Relaxed structures from a DFT study of the C vacancy at the Si core of the Lomer edge dislocation in SiC (F-43m)

They can include metastable forms and reference structures, such as a clean host or a free molecule. Learned potentials proposed many of the starting structures, and made any amorphous part.

The defect in the dipole's cell (C279Si280, net moment 2 μB), relaxed in r2SCAN:
559
Lattice="15.3561 -15.482 -1.5404 15.3562 15.482 1.5401 0 0 12.3218" pbc="T T T"
Si 15.324 -13.822 0
C 13.923 -12.655 0
C 16.98 -12.729 0
Si 15.746 -9.396 0
Si 18.828 -9.44 0
Si 12.733 -9.318 0.001
Si 9.727 -9.211 0.001
C 14.273 -8.264 0.001
C 17.311 -8.303 0
C 20.431 -8.349 0
C 8.186 -8.2 0.001
C 11.264 -8.205 0.002
Si 6.653 -5.172 -0.011
Si 9.695 -5.135 0.011
Si 12.717 -5.066 0.003
Si 15.72 -4.986 0.001
Si 18.814 -4.946 0
Si 21.965 -4.877 0
Si 25.127 -4.877 0
C 5.199 -4.057 -0.015
C 8.153 -4.143 0.003
C 11.176 -4.052 0.003
C 14.148 -3.903 0
C 17.205 -3.859 0
C 20.335 -3.79 0
C 26.758 -3.789 0
C 23.546 -3.691 0
Si 9.319 -1.05 0
Si 4.223 -0.674 -0.004
Si 12.177 -0.677 -0.001
Si 1.153 -0.581 -0.001
Si 15.237 -0.583 -0.001
Si 18.348 -0.517 0
Si 28.748 -0.516 -0.001
Si 21.549 -0.367 0
Si 25.545 -0.366 0
C 15.085 -14.91 1.539
Si 14.076 -11.565 1.54
Si 17.127 -11.633 1.539
C 18.763 -10.56 1.539
C 15.666 -10.491 1.54
C 12.677 -10.376 1.54
Si 8.183 -7.186 1.54
Si 11.258 -7.179 1.54
Si 14.278 -7.193 1.54
Si 17.319 -7.19 1.54
Si 20.433 -7.2 1.54
Si 23.545 -7.203 1.54
C 6.64 -6.178 1.54
C 9.718 -6.165 1.54
C 12.766 -6.115 1.54
C 15.779 -6.08 1.54
C 18.862 -6.072 1.54
C 21.988 -6.032 1.54
Si 7.955 -3.083 1.54
Si 5.451 -3.045 1.54
Si 11.056 -3.017 1.54
Si 14.007 -2.821 1.54
Si 17.081 -2.758 1.54
Si 20.251 -2.666 1.54
Si 26.848 -2.666 1.54
Si 23.547 -2.538 1.54
C 9.501 -2.056 1.54
C 4.109 -1.756 1.54
C 12.389 -1.758 1.54
C 15.437 -1.67 1.54
C 18.547 -1.613 1.54
C 28.56 -1.611 1.54
C 21.769 -1.482 1.54
C 25.329 -1.481 1.54
Si 6.255 1.438 1.54
Si 10.131 1.436 1.54
Si 3.063 1.594 1.54
Si 13.318 1.597 1.54
Si 16.412 1.659 1.54
Si 19.437 1.754 1.54
Si 27.655 1.756 1.54
Si 22.256 2.081 1.54
Si 24.835 2.081 1.54
C 8.185 2.41 1.54
C 4.793 2.653 1.54
C 11.588 2.654 1.54
C 14.757 2.754 1.54
C 17.812 2.825 1.54
C 20.701 3.042 1.54
C 26.39 3.043 1.54
C 23.545 3.317 1.54
Si 9.754 5.95 1.54
Si 6.622 5.951 1.54
Si 12.905 6.04 1.54
Si 15.986 6.083 1.541
Si 18.995 6.158 1.541
Si 22.003 6.269 1.54
C 8.189 7.115 1.54
C 11.302 7.132 1.541
C 14.421 7.178 1.541
C 17.458 7.216 1.541
C 20.462 7.269 1.541
Si 19.014 10.414 1.541
Si 12.922 10.537 1.541
Si 16.017 10.497 1.542
C 14.534 11.625 1.541
C 17.592 11.581 1.541
Si 15.321 -13.822 3.079
C 13.921 -12.655 3.079
C 16.976 -12.728 3.078
Si 15.745 -9.396 3.079
Si 18.827 -9.44 3.079
Si 12.733 -9.318 3.079
Si 9.727 -9.211 3.08
C 14.272 -8.264 3.079
C 17.311 -8.302 3.079
C 20.431 -8.349 3.08
C 8.186 -8.2 3.08
C 11.264 -8.205 3.078
Si 6.653 -5.172 3.091
Si 9.695 -5.135 3.07
Si 12.717 -5.067 3.078
Si 15.72 -4.986 3.08
Si 18.814 -4.946 3.08
Si 21.965 -4.877 3.08
Si 25.127 -4.877 3.08
C 5.199 -4.057 3.095
C 8.153 -4.143 3.077
C 11.176 -4.052 3.078
C 14.148 -3.903 3.08
C 17.205 -3.859 3.08
C 20.335 -3.79 3.08
C 26.758 -3.789 3.08
C 23.546 -3.691 3.08
Si 9.319 -1.05 3.08
Si 4.223 -0.674 3.085
Si 12.177 -0.677 3.081
Si 1.153 -0.581 3.082
Si 15.237 -0.583 3.081
Si 18.348 -0.517 3.081
Si 28.748 -0.516 3.081
Si 21.549 -0.367 3.08
Si 25.545 -0.366 3.08
C 5.908 0.381 3.078
C 10.453 0.374 3.079
C 2.825 0.505 3.077
C 13.561 0.513 3.08
C 16.655 0.573 3.08
C 19.757 0.669 3.08
C 27.337 0.669 3.08
C 22.727 1.064 3.08
C 24.366 1.064 3.08
Si 8.186 3.584 3.081
Si 4.912 3.763 3.08
Si 11.465 3.761 3.081
Si 14.606 3.848 3.08
Si 17.656 3.913 3.08
Si 20.609 4.094 3.08
Si 26.48 4.096 3.08
Si 23.545 4.282 3.08
C 6.598 4.788 3.081
C 9.778 4.786 3.08
C 12.97 4.921 3.08
C 16.066 4.99 3.08
C 19.054 5.102 3.08
C 22.013 5.263 3.08
C 25.075 5.264 3.08
Si 11.301 8.282 3.08
Si 14.414 8.291 3.08
Si 17.453 8.287 3.08
Si 20.463 8.291 3.08
C 9.747 9.45 3.081
C 12.872 9.41 3.08
C 15.954 9.402 3.08
C 18.964 9.366 3.08
Si 14.673 12.724 3.08
Si 17.776 12.655 3.08
C 16.341 13.814 3.08
Si 7.057 -1.017 3.201
C 15.072 -14.906 4.621
Si 14.075 -11.565 4.62
Si 17.125 -11.632 4.619
C 18.76 -10.557 4.619
C 15.665 -10.49 4.619
C 12.677 -10.375 4.619
Si 8.187 -7.19 4.621
Si 11.261 -7.18 4.615
Si 14.28 -7.194 4.619
Si 17.32 -7.19 4.62
Si 20.433 -7.2 4.62
Si 23.545 -7.203 4.62
C 6.641 -6.189 4.627
C 9.721 -6.166 4.611
C 12.769 -6.115 4.618
C 15.781 -6.08 4.62
C 18.863 -6.072 4.62
C 21.988 -6.032 4.62
Si 8.177 -3.178 4.635
Si 5.252 -3.022 4.636
Si 11.111 -3.016 4.62
Si 14.03 -2.82 4.621
Si 17.089 -2.758 4.621
Si 20.253 -2.666 4.621
Si 26.839 -2.665 4.621
Si 23.546 -2.537 4.621
C 9.589 -2.048 4.621
C 3.941 -1.755 4.622
C 12.433 -1.758 4.621
C 15.455 -1.671 4.621
C 18.554 -1.613 4.621
C 28.538 -1.612 4.62
C 21.77 -1.482 4.621
C 25.322 -1.481 4.62
Si 6.256 1.447 4.629
Si 10.128 1.435 4.622
Si 3.059 1.595 4.62
Si 13.32 1.597 4.621
Si 16.413 1.659 4.62
Si 19.437 1.754 4.621
Si 27.654 1.755 4.62
Si 22.256 2.081 4.621
Si 24.834 2.081 4.621
C 8.186 2.415 4.623
C 4.787 2.657 4.621
C 11.588 2.654 4.62
C 14.758 2.755 4.62
C 17.813 2.825 4.62
C 20.701 3.042 4.62
C 26.389 3.043 4.62
C 23.545 3.317 4.621
Si 9.754 5.95 4.621
Si 6.622 5.951 4.621
Si 12.905 6.04 4.62
Si 15.986 6.083 4.62
Si 18.995 6.158 4.62
Si 22.003 6.269 4.62
C 8.188 7.115 4.621
C 11.302 7.132 4.62
C 14.421 7.178 4.62
C 17.458 7.216 4.619
C 20.462 7.269 4.62
Si 19.014 10.414 4.619
Si 12.922 10.537 4.62
Si 16.017 10.497 4.619
C 14.534 11.625 4.62
C 17.592 11.581 4.62
C 6.765 -2.051 4.682
Si 15.317 -13.82 6.161
C 13.918 -12.652 6.161
C 16.971 -12.723 6.161
Si 15.746 -9.397 6.16
Si 18.827 -9.439 6.161
Si 12.734 -9.318 6.159
Si 9.729 -9.212 6.161
C 14.274 -8.264 6.16
C 17.311 -8.302 6.16
C 20.431 -8.349 6.161
C 8.189 -8.202 6.161
C 11.266 -8.205 6.157
Si 6.648 -5.17 6.164
Si 9.72 -5.164 6.161
Si 12.728 -5.071 6.16
Si 15.726 -4.988 6.161
Si 18.817 -4.947 6.161
Si 21.965 -4.877 6.161
Si 25.124 -4.877 6.161
C 8.183 -4.182 6.169
C 5.177 -4.067 6.167
C 11.19 -4.059 6.16
C 14.158 -3.906 6.161
C 17.21 -3.86 6.161
C 20.337 -3.79 6.161
C 26.753 -3.79 6.161
C 23.545 -3.691 6.161
Si 7.041 -1.028 6.188
Si 9.332 -1.037 6.162
Si 4.183 -0.675 6.163
Si 12.192 -0.677 6.162
Si 1.131 -0.582 6.161
Si 15.245 -0.584 6.161
Si 18.351 -0.517 6.161
Si 28.738 -0.516 6.161
Si 21.55 -0.367 6.161
Si 25.541 -0.366 6.161
C 5.901 0.387 6.164
C 10.473 0.378 6.162
C 2.804 0.516 6.162
C 13.571 0.514 6.161
C 16.66 0.574 6.161
C 19.759 0.669 6.161
C 27.331 0.671 6.161
C 22.726 1.065 6.161
C 24.364 1.065 6.161
Si 8.188 3.586 6.162
Si 4.909 3.767 6.161
Si 11.466 3.762 6.16
Si 14.607 3.849 6.16
Si 17.657 3.914 6.16
Si 20.609 4.095 6.161
Si 26.479 4.097 6.16
Si 23.545 4.283 6.161
C 6.596 4.79 6.161
C 9.779 4.788 6.161
C 12.97 4.921 6.16
C 16.067 4.99 6.16
C 19.053 5.102 6.16
C 22.013 5.264 6.161
C 25.075 5.265 6.16
Si 11.3 8.282 6.16
Si 14.412 8.291 6.16
Si 17.45 8.284 6.159
Si 20.46 8.287 6.162
C 9.746 9.45 6.161
C 12.871 9.41 6.16
C 15.952 9.402 6.159
C 18.96 9.362 6.159
Si 14.646 12.725 6.162
Si 17.703 12.664 6.162
C 16.278 13.813 6.161
C 15.072 -14.906 7.701
Si 14.074 -11.564 7.702
Si 17.125 -11.632 7.702
C 18.76 -10.557 7.702
C 15.665 -10.489 7.702
C 12.677 -10.374 7.702
Si 8.188 -7.19 7.701
Si 11.269 -7.188 7.701
Si 14.283 -7.195 7.701
Si 17.322 -7.191 7.701
Si 20.433 -7.2 7.701
Si 23.544 -7.203 7.701
C 6.639 -6.186 7.701
C 9.732 -6.18 7.701
C 12.773 -6.118 7.701
C 15.784 -6.081 7.701
C 18.864 -6.073 7.701
C 21.988 -6.032 7.701
Si 8.182 -3.173 7.701
Si 5.25 -3.019 7.701
Si 11.12 -3.017 7.701
Si 14.035 -2.821 7.701
Si 17.091 -2.758 7.701
Si 20.254 -2.666 7.701
Si 26.836 -2.666 7.701
Si 23.545 -2.537 7.701
C 6.766 -2.047 7.701
C 9.601 -2.049 7.701
C 3.933 -1.758 7.701
C 12.44 -1.758 7.701
C 15.459 -1.671 7.701
C 18.555 -1.613 7.701
C 28.533 -1.612 7.701
C 21.77 -1.482 7.701
C 25.32 -1.481 7.701
Si 6.234 1.448 7.701
Si 10.139 1.437 7.701
Si 3.051 1.6 7.701
Si 13.324 1.598 7.701
Si 16.415 1.659 7.701
Si 19.438 1.755 7.701
Si 27.652 1.756 7.701
Si 22.256 2.082 7.701
Si 24.834 2.082 7.701
C 8.186 2.417 7.701
C 4.779 2.663 7.701
C 11.593 2.657 7.701
C 14.76 2.756 7.701
C 17.814 2.826 7.701
C 20.701 3.043 7.701
C 26.388 3.045 7.701
C 23.545 3.318 7.701
Si 6.622 5.952 7.701
Si 9.754 5.95 7.701
Si 12.904 6.04 7.701
Si 15.984 6.083 7.7
Si 18.993 6.156 7.701
Si 22.003 6.269 7.701
C 8.188 7.116 7.701
C 11.301 7.132 7.701
C 14.42 7.178 7.7
C 17.456 7.214 7.7
C 20.46 7.267 7.702
Si 18.998 10.404 7.703
Si 12.916 10.535 7.701
Si 16.005 10.493 7.701
C 14.522 11.622 7.701
C 17.573 11.575 7.701
Si 15.321 -13.821 9.242
C 13.921 -12.654 9.242
C 16.976 -12.728 9.244
Si 15.746 -9.396 9.243
Si 18.827 -9.44 9.242
Si 12.735 -9.318 9.243
Si 9.73 -9.212 9.242
C 14.274 -8.263 9.243
C 17.312 -8.303 9.242
C 20.431 -8.349 9.242
C 8.189 -8.202 9.241
C 11.266 -8.205 9.245
Si 6.648 -5.17 9.238
Si 9.72 -5.164 9.241
Si 12.728 -5.071 9.242
Si 15.726 -4.988 9.242
Si 18.817 -4.946 9.241
Si 21.965 -4.877 9.241
Si 25.124 -4.877 9.241
C 8.183 -4.182 9.234
C 5.177 -4.067 9.235
C 11.19 -4.059 9.242
C 14.158 -3.906 9.242
C 17.21 -3.86 9.241
C 20.337 -3.79 9.241
C 26.753 -3.79 9.242
C 23.545 -3.691 9.241
Si 7.041 -1.028 9.214
Si 9.332 -1.037 9.24
Si 4.183 -0.675 9.24
Si 12.192 -0.676 9.241
Si 1.131 -0.582 9.241
Si 15.245 -0.583 9.241
Si 18.351 -0.517 9.241
Si 28.738 -0.516 9.241
Si 21.55 -0.367 9.241
Si 25.541 -0.366 9.241
C 5.901 0.387 9.238
C 10.473 0.378 9.241
C 2.804 0.516 9.241
C 13.571 0.515 9.241
C 16.66 0.574 9.241
C 19.759 0.669 9.241
C 27.331 0.671 9.241
C 22.726 1.065 9.241
C 24.364 1.065 9.241
Si 8.188 3.586 9.24
Si 4.909 3.767 9.242
Si 11.466 3.762 9.242
Si 14.606 3.849 9.242
Si 17.656 3.913 9.242
Si 20.609 4.095 9.241
Si 26.48 4.096 9.242
Si 23.545 4.283 9.241
C 6.596 4.79 9.241
C 9.779 4.788 9.242
C 12.97 4.922 9.242
C 16.066 4.99 9.242
C 19.053 5.102 9.242
C 22.014 5.264 9.241
C 25.076 5.265 9.241
Si 11.299 8.281 9.242
Si 14.409 8.289 9.241
Si 17.445 8.281 9.241
Si 20.458 8.287 9.241
C 9.745 9.449 9.241
C 12.868 9.408 9.241
C 15.947 9.399 9.241
C 18.953 9.357 9.241
Si 14.641 12.724 9.241
Si 17.695 12.66 9.241
C 16.272 13.812 9.241
C 6.765 -2.051 10.721
C 15.084 -14.91 10.783
Si 14.076 -11.565 10.783
Si 17.127 -11.633 10.783
C 18.763 -10.56 10.782
C 15.667 -10.49 10.782
C 12.678 -10.375 10.783
Si 8.187 -7.189 10.781
Si 11.261 -7.18 10.787
Si 14.28 -7.193 10.783
Si 17.32 -7.19 10.782
Si 20.433 -7.2 10.782
Si 23.545 -7.203 10.782
C 6.641 -6.189 10.776
C 9.721 -6.166 10.791
C 12.769 -6.115 10.784
C 15.781 -6.08 10.783
C 18.863 -6.072 10.782
C 21.988 -6.032 10.782
Si 8.177 -3.178 10.767
Si 5.252 -3.022 10.767
Si 11.111 -3.016 10.782
Si 14.03 -2.82 10.781
Si 17.089 -2.758 10.781
Si 20.253 -2.666 10.781
Si 26.839 -2.665 10.781
Si 23.546 -2.536 10.782
C 9.589 -2.048 10.782
C 3.941 -1.755 10.781
C 12.433 -1.758 10.781
C 15.455 -1.67 10.782
C 18.554 -1.613 10.782
C 28.538 -1.612 10.782
C 21.77 -1.482 10.782
C 25.322 -1.481 10.782
Si 6.256 1.447 10.773
Si 10.128 1.435 10.78
Si 3.058 1.595 10.783
Si 13.32 1.597 10.781
Si 16.413 1.659 10.782
Si 19.437 1.754 10.782
Si 27.654 1.756 10.782
Si 22.256 2.082 10.782
Si 24.835 2.082 10.782
C 8.186 2.416 10.779
C 4.787 2.657 10.782
C 11.588 2.654 10.783
C 14.758 2.755 10.782
C 17.813 2.825 10.782
C 20.701 3.043 10.782
C 26.389 3.044 10.782
C 23.545 3.318 10.782
Si 9.753 5.95 10.782
Si 6.622 5.951 10.782
Si 12.904 6.04 10.782
Si 15.984 6.083 10.783
Si 18.993 6.156 10.782
Si 22.003 6.269 10.782
C 8.188 7.115 10.782
C 11.301 7.132 10.782
C 14.42 7.178 10.783
C 17.456 7.214 10.783
C 20.46 7.267 10.781
Si 18.998 10.404 10.78
Si 12.916 10.535 10.782
Si 16.005 10.493 10.782
C 14.522 11.622 10.782
C 17.573 11.575 10.782
Si 7.057 -1.016 12.201
C 5.908 0.381 12.325
C 10.453 0.374 12.324
C 2.825 0.505 12.325
C 13.561 0.513 12.322
C 16.655 0.573 12.322
C 19.757 0.669 12.322
C 27.337 0.669 12.322
C 22.727 1.064 12.322
C 24.366 1.064 12.322
Si 8.186 3.584 12.321
Si 4.912 3.763 12.322
Si 11.465 3.762 12.322
Si 14.606 3.848 12.322
Si 17.656 3.913 12.322
Si 20.609 4.095 12.322
Si 26.48 4.096 12.322
Si 23.545 4.283 12.322
C 6.598 4.788 12.322
C 9.778 4.787 12.322
C 12.97 4.921 12.322
C 16.066 4.99 12.323
C 19.053 5.102 12.322
C 22.014 5.263 12.322
C 25.075 5.265 12.322
Si 11.3 8.282 12.323
Si 14.412 8.291 12.323
Si 17.45 8.285 12.324
Si 20.46 8.287 12.321
C 9.746 9.45 12.322
C 12.871 9.41 12.323
C 15.952 9.402 12.324
C 18.96 9.362 12.324
Si 14.646 12.726 12.321
Si 17.703 12.664 12.321
C 16.278 13.813 12.322
